Relaxed point defects in Co21Al2B6 (Fm-3m)

Each is one defect in a periodic cell, named by the atoms that it adds and removes. Nearby atoms may have rearranged, and its site needn't be the most stable one. Unless it was free, the lattice is the bulk crystal's, which may come from another functional.

Sb in place of one Co atom (Al8B24Co83Sb, net moment 104.7 μB), relaxed in r2SCAN:
116
Lattice="0 0 -10.3853 10.3853 0 0 0 -10.3853 0" pbc="T T T"
Co 3.98 -9.16 -9.16
Co 6.406 -9.16 -9.16
Co 1.225 -6.406 -9.16
Co 9.16 -6.406 -9.16
Co 1.225 -3.98 -9.16
Co 9.16 -3.98 -9.16
Co 3.98 -1.225 -9.16
Co 6.406 -1.225 -9.16
Co 0 -8.568 -8.568
Co 5.193 -6.966 -8.606
Co 3.42 -5.193 -8.606
Co 6.966 -5.193 -8.606
Co 5.193 -3.42 -8.606
Co 0 -1.817 -8.568
Co 1.817 0 -8.568
Co 8.568 0 -8.568
B 0 -5.193 -8.055
B 5.193 0 -8.055
Al 2.592 -7.793 -7.793
Al 7.793 -7.793 -7.793
Al 2.592 -2.592 -7.793
Al 7.793 -2.592 -7.793
B 5.193 -5.193 -7.513
B 0 0 -7.485
Co 5.193 -8.606 -6.966
Co 0 -6.958 -6.958
Co 1.779 -5.193 -6.966
Co 8.606 -5.193 -6.966
Co 0 -3.427 -6.958
Co 5.193 -1.779 -6.966
Co 3.427 0 -6.958
Co 6.958 0 -6.958
Co 1.225 -9.16 -6.406
Co 9.16 -9.16 -6.406
Co 3.971 -6.414 -6.414
Co 6.414 -6.414 -6.414
Co 3.971 -3.971 -6.414
Co 6.414 -3.971 -6.414
Co 1.225 -1.225 -6.406
Co 9.16 -1.225 -6.406
Co 3.42 -8.606 -5.193
Co 6.966 -8.606 -5.193
B 0 -8.055 -5.193
B 5.193 -7.513 -5.193
Co 1.779 -6.966 -5.193
Co 8.606 -6.966 -5.193
Co 0 -5.193 -5.193
B 2.872 -5.193 -5.193
B 7.513 -5.193 -5.193
Co 1.779 -3.42 -5.193
Co 8.606 -3.42 -5.193
B 5.193 -2.872 -5.193
B 0 -2.33 -5.193
Co 3.42 -1.779 -5.193
Co 6.966 -1.779 -5.193
B 2.33 0 -5.193
Co 5.193 0 -5.193
B 8.055 0 -5.193
Co 1.225 -9.16 -3.98
Co 9.16 -9.16 -3.98
Co 3.971 -6.414 -3.971
Co 6.414 -6.414 -3.971
Co 3.971 -3.971 -3.971
Co 6.414 -3.971 -3.971
Co 1.225 -1.225 -3.98
Co 9.16 -1.225 -3.98
Co 5.193 -8.606 -3.42
Co 0 -6.958 -3.427
Co 1.779 -5.193 -3.42
Co 8.606 -5.193 -3.42
Co 0 -3.427 -3.427
Co 5.193 -1.779 -3.42
Co 3.427 0 -3.427
Co 6.958 0 -3.427
B 5.193 -5.193 -2.872
B 0 0 -2.9
Al 2.592 -7.793 -2.592
Al 7.793 -7.793 -2.592
Al 2.592 -2.592 -2.592
Al 7.793 -2.592 -2.592
B 0 -5.193 -2.33
B 5.193 0 -2.33
Co 0 -8.568 -1.817
Co 5.193 -6.966 -1.779
Co 3.42 -5.193 -1.779
Co 6.966 -5.193 -1.779
Co 5.193 -3.42 -1.779
Co 0 -1.817 -1.817
Co 1.817 0 -1.817
Co 8.568 0 -1.817
Co 3.98 -9.16 -1.225
Co 6.406 -9.16 -1.225
Co 1.225 -6.406 -1.225
Co 9.16 -6.406 -1.225
Co 1.225 -3.98 -1.225
Co 9.16 -3.98 -1.225
Co 3.98 -1.225 -1.225
Co 6.406 -1.225 -1.225
Co 1.817 -8.568 0
Co 8.568 -8.568 0
B 5.193 -8.055 0
B 0 -7.485 0
Co 3.427 -6.958 0
Co 6.958 -6.958 0
B 2.33 -5.193 0
Co 5.193 -5.193 0
B 8.055 -5.193 0
Co 3.427 -3.427 0
Co 6.958 -3.427 0
B 0 -2.9 0
B 5.193 -2.33 0
Co 1.817 -1.817 0
Co 8.568 -1.817 0
Sb 0 0 0
B 2.9 0 0
B 7.485 0 0

Sb in place of one Al atom (Al7B24Co84Sb, net moment 106.1 μB), relaxed in r2SCAN:
116
Lattice="0 0 -10.3853 10.3853 0 0 0 -10.3853 0" pbc="T T T"
Co 3.994 -9.187 -9.187
Co 6.429 -9.167 -9.167
Co 1.198 -6.391 -9.187
Co 9.149 -6.41 -9.167
Co 1.218 -3.957 -9.167
Co 9.162 -3.97 -9.169
Co 3.975 -1.236 -9.167
Co 6.416 -1.223 -9.169
Co 10.342 -8.618 -8.618
Co 5.236 -6.96 -8.618
Co 6.97 -5.183 -8.608
Co 3.425 -5.149 -8.618
Co 5.202 -3.416 -8.608
Co 10.376 -1.777 -8.608
Co 1.768 -0.044 -8.618
Co 8.608 -0.009 -8.608
B 10.384 -5.191 -8.063
B 5.194 -0.001 -8.063
Sb 2.596 -7.789 -7.789
Al 7.789 -7.789 -7.789
Al 2.596 -2.596 -7.789
Al 7.789 -2.596 -7.789
B 5.194 -5.191 -7.514
B 10.384 -0.001 -7.514
Co 5.236 -8.618 -6.96
Co 10.342 -6.96 -6.96
Co 8.608 -5.183 -6.97
Co 1.768 -5.149 -6.96
Co 10.376 -3.416 -6.97
Co 5.202 -1.777 -6.97
Co 3.425 -0.044 -6.96
Co 6.97 -0.009 -6.97
Co 1.198 -9.187 -6.391
Co 9.149 -9.167 -6.41
Co 3.994 -6.391 -6.391
Co 6.429 -6.41 -6.41
Co 3.975 -3.957 -6.41
Co 6.416 -3.97 -6.409
Co 1.218 -1.236 -6.41
Co 9.162 -1.223 -6.409
Co 6.97 -8.608 -5.183
B 10.384 -8.063 -5.191
B 5.194 -7.514 -5.191
Co 8.608 -6.97 -5.183
B 2.871 -5.191 -5.191
B 7.527 -5.19 -5.19
Co 10.379 -5.187 -5.187
Co 1.777 -3.416 -5.183
Co 8.607 -3.414 -5.188
B 5.195 -2.858 -5.19
B 10.383 -2.335 -5.19
Co 3.415 -1.777 -5.183
Co 6.971 -1.778 -5.188
B 2.322 -0.001 -5.191
Co 5.199 -0.006 -5.187
B 8.05 -0.002 -5.19
Co 3.425 -8.618 -5.149
Co 1.768 -6.96 -5.149
Co 1.218 -9.167 -3.957
Co 9.162 -9.169 -3.97
Co 3.975 -6.41 -3.957
Co 6.416 -6.409 -3.97
Co 3.976 -3.97 -3.97
Co 6.416 -3.969 -3.969
Co 1.216 -1.223 -3.97
Co 9.162 -1.224 -3.969
Co 5.202 -8.608 -3.416
Co 10.376 -6.97 -3.416
Co 1.777 -5.183 -3.416
Co 8.607 -5.188 -3.414
Co 10.381 -3.414 -3.414
Co 5.197 -1.778 -3.414
Co 3.415 -0.009 -3.416
Co 6.971 -0.004 -3.414
B 5.195 -5.19 -2.858
B 10.383 -0.002 -2.858
Al 2.596 -7.789 -2.596
Al 7.789 -7.789 -2.596
Al 2.596 -2.596 -2.596
Al 7.789 -2.596 -2.596
B 10.383 -5.19 -2.335
B 5.195 -0.002 -2.335
Co 10.376 -8.608 -1.777
Co 5.202 -6.97 -1.777
Co 3.415 -5.183 -1.777
Co 6.971 -5.188 -1.778
Co 5.197 -3.414 -1.778
Co 10.381 -1.778 -1.778
Co 1.777 -0.009 -1.777
Co 8.607 -0.004 -1.778
Co 3.975 -9.167 -1.236
Co 6.416 -9.169 -1.223
Co 1.218 -6.41 -1.236
Co 9.162 -6.409 -1.223
Co 1.216 -3.97 -1.223
Co 9.162 -3.969 -1.224
Co 3.976 -1.223 -1.223
Co 6.416 -1.224 -1.224
Co 1.768 -8.618 -0.044
Co 8.608 -8.608 -0.009
B 5.194 -8.063 -0.001
B 10.384 -7.514 -0.001
Co 3.425 -6.96 -0.044
Co 6.97 -6.97 -0.009
B 2.322 -5.191 -0.001
Co 5.199 -5.187 -0.006
B 8.05 -5.19 -0.002
Co 3.415 -3.416 -0.009
Co 6.971 -3.414 -0.004
B 10.383 -2.858 -0.002
B 5.195 -2.335 -0.002
Co 1.777 -1.777 -0.009
Co 8.607 -1.778 -0.004
B 2.871 -0.001 -0.001
B 7.527 -0.002 -0.002
Co 10.379 -0.006 -0.006

Sb in place of one B atom (Al8B23Co84Sb, net moment 106.4 μB), relaxed in r2SCAN:
116
Lattice="0 0 -10.3853 10.3853 0 0 0 -10.3853 0" pbc="T T T"
B 5.244 -8.031 -10.384
Co 5.218 -5.191 -10.384
Co 6.469 -9.156 -9.156
Co 1.196 -6.381 -9.153
Co 9.143 -6.395 -9.152
Co 1.195 -4.003 -9.153
Co 9.143 -3.988 -9.152
Co 6.469 -1.227 -9.156
Co 4.096 -8.982 -8.983
Co 4.097 -1.401 -8.982
Co 8.624 -10.384 -8.614
Co 10.353 -8.589 -8.59
Co 5.259 -6.921 -8.597
Co 3.433 -5.191 -8.615
Co 6.967 -5.191 -8.597
Co 5.26 -3.461 -8.597
Co 10.353 -1.794 -8.59
Co 1.631 -10.384 -8.406
B 5.244 -10.383 -8.032
B 10.361 -5.191 -8.023
Al 7.812 -7.777 -7.777
Al 7.813 -2.606 -7.778
Al 2.517 -7.738 -7.738
Al 2.516 -2.645 -7.739
B 10.308 -10.384 -7.454
B 5.183 -5.192 -7.462
Co 6.99 -10.384 -6.962
Co 10.375 -6.958 -6.959
Co 1.782 -5.191 -6.97
Co 8.605 -5.192 -6.951
Co 10.375 -3.425 -6.959
Co 5.259 -8.597 -6.922
Co 5.26 -1.786 -6.922
Co 3.45 0.001 -6.944
Co 1.195 -9.152 -6.381
Co 9.143 -9.151 -6.395
Co 3.969 -6.411 -6.412
Co 6.427 -6.412 -6.412
Co 3.969 -3.971 -6.412
Co 6.427 -3.971 -6.412
Co 1.195 -1.23 -6.381
Co 9.142 -1.232 -6.395
B 2.322 -10.384 -5.192
Co 5.218 -10.384 -5.192
B 8.061 -10.384 -5.192
Co 3.433 -8.614 -5.192
Co 6.967 -8.597 -5.192
B 10.361 -8.022 -5.192
B 5.183 -7.462 -5.192
Co 1.782 -6.97 -5.192
Co 8.605 -6.951 -5.192
Co 0.027 -5.191 -5.192
B 2.87 -5.191 -5.192
B 7.516 -5.191 -5.192
Co 1.782 -3.413 -5.192
Co 8.605 -3.432 -5.192
B 5.183 -2.922 -5.192
B 10.361 -2.361 -5.192
Co 3.434 -1.769 -5.192
Co 6.967 -1.786 -5.192
Co 1.195 -9.152 -4.003
Co 9.143 -9.151 -3.989
Co 3.969 -6.412 -3.972
Co 6.427 -6.412 -3.971
Co 3.969 -3.971 -3.972
Co 6.427 -3.971 -3.971
Co 1.195 -1.23 -4.003
Co 9.142 -1.232 -3.989
Co 5.259 -8.596 -3.462
Co 5.26 -1.786 -3.462
Co 6.99 -10.384 -3.422
Co 10.375 -6.958 -3.425
Co 1.782 -5.191 -3.414
Co 8.605 -5.192 -3.433
Co 10.375 -3.425 -3.425
Co 3.45 0.001 -3.44
B 10.308 -10.384 -2.93
B 5.183 -5.192 -2.922
Al 7.813 -7.777 -2.606
Al 2.516 -7.738 -2.645
Al 2.516 -2.645 -2.645
Al 7.813 -2.606 -2.606
B 5.244 -10.384 -2.352
B 10.361 -5.191 -2.361
Co 1.631 -10.384 -1.978
Co 8.624 -10.384 -1.77
Co 10.353 -8.589 -1.794
Co 5.26 -6.921 -1.787
Co 3.434 -5.191 -1.769
Co 6.967 -5.191 -1.786
Co 5.26 -3.462 -1.787
Co 10.353 -1.794 -1.794
Co 4.096 -8.982 -1.401
Co 4.097 -1.401 -1.402
Co 6.469 -9.156 -1.228
Co 1.195 -6.381 -1.231
Co 9.142 -6.394 -1.232
Co 1.195 -4.003 -1.231
Co 9.142 -3.989 -1.232
Co 6.469 -1.227 -1.228
Co 0.068 -10.384 0.001
B 7.548 -10.384 0.001
Co 8.624 -8.613 0.001
Co 1.631 -8.405 0.001
B 10.308 -7.453 0.001
Co 6.99 -6.961 0.001
Co 3.45 -6.943 0.001
B 2.322 -5.191 0.001
B 8.06 -5.192 0.001
Co 3.45 -3.439 0.001
Co 6.99 -3.422 0.001
B 10.308 -2.93 0.001
B 5.244 -2.352 0.001
Co 1.63 -1.978 0.001
Co 8.624 -1.77 0.001
Sb 2.894 0.001 0.001
